Relaxed surfaces of SnBa4S5 (R-3m)

Miller indices refer to the conventional cell with roughly a = 4.4 Å, c = 53.9 Å. A slab's termination, or an adsorbate's site, needn't be the most stable one. Unless it was free, the lattice is the bulk crystal's, which may come from another functional.

A (1 0 -1 10) slab (16 Ba, 20 S and 4 Sn atoms), relaxed in r2SCAN+rVV10 with the first 20 atoms held:
40
Lattice="4.4563 0 0 0 22.1395 0 0 0 25.4788" pbc="T T F"
S 2.228 15.62 11.041
Ba 0 8.854 11.13
S 2.228 11.122 11.091
Ba 0 13.391 11.052
S 2.228 2.048 11.247
Ba 0 4.316 11.208
S 2.228 6.585 11.169
Sn 0 17.655 11.169
S 2.228 19.689 11.297
Ba 0 21.919 11.286
S 0 13.365 14.232
Ba 2.228 15.633 14.193
S 0 17.862 14.182
Ba 2.228 6.558 14.349
S 0 8.827 14.31
Ba 2.228 11.096 14.271
Sn 2.228 19.897 14.31
Ba 2.228 2.021 14.427
S 0 4.29 14.388
S 0 21.932 14.438
Ba 2.228 6.613 8.024
S 0 8.905 7.986
Ba 2.228 11.182 7.961
Ba 2.228 2.083 8.102
S 0 4.351 8.064
S 0 13.472 8.069
Ba 2.228 19.733 8.2
S 0 21.98 8.157
Sn 2.228 15.526 8.355
S 0 17.569 8.46
S 2.228 19.982 17.019
Sn 0 22.026 17.124
S 2.228 15.572 17.322
Ba 0 17.818 17.279
S 2.228 1.94 17.41
S 2.228 11.061 17.415
Ba 0 13.329 17.377
Ba 0 4.23 17.518
S 2.228 6.507 17.493
Ba 0 8.799 17.455

A (1 0 -1 10) slab (24 Ba, 30 S and 6 Sn atoms), relaxed in r2SCAN+rVV10 with the first 20 atoms held:
60
Lattice="4.4563 0 0 0 22.1395 0 0 0 31.7607" pbc="T T F"
S 0 13.365 14.232
Ba 2.228 15.633 14.193
S 0 17.862 14.182
Ba 2.228 6.558 14.349
S 0 8.827 14.31
Ba 2.228 11.096 14.271
Sn 2.228 19.897 14.31
Ba 2.228 2.021 14.427
S 0 4.29 14.388
S 0 21.932 14.438
Ba 0 17.876 17.334
S 2.228 20.105 17.323
Ba 0 13.339 17.412
S 2.228 15.607 17.373
Sn 0 0 17.451
S 2.228 6.532 17.529
Ba 0 8.801 17.49
S 2.228 11.07 17.451
S 2.228 2.035 17.579
Ba 0 4.264 17.568
Ba 2.228 11.082 7.947
S 0 4.298 8.037
Ba 2.228 6.542 7.992
S 0 8.829 7.961
S 0 13.368 8.049
Ba 2.228 19.703 7.986
Ba 2.228 2.033 8.057
S 0 21.944 8.065
Sn 2.228 15.325 8.23
S 0 17.554 8.305
S 2.228 15.439 10.82
Sn 0 17.678 10.894
S 2.228 19.583 11.035
S 2.228 6.511 11.131
Ba 0 8.774 11.108
S 2.228 11.019 11.073
Ba 0 13.275 11.08
S 2.228 1.966 11.194
Ba 0 4.246 11.182
Ba 0 21.83 11.226
Ba 2.228 20.206 20.535
S 0 13.386 20.629
Ba 2.228 15.652 20.579
S 0 17.931 20.567
S 0 0.314 20.726
Ba 2.228 6.622 20.681
S 0 8.879 20.688
Ba 2.228 11.123 20.652
Sn 2.228 2.219 20.866
S 0 4.458 20.941
S 2.228 2.343 23.456
Sn 0 4.572 23.531
S 2.228 6.529 23.711
S 2.228 15.599 23.724
Ba 0 17.864 23.703
S 2.228 20.093 23.696
Ba 0 0.194 23.774
Ba 0 8.815 23.813
S 2.228 11.068 23.799
Ba 0 13.355 23.769
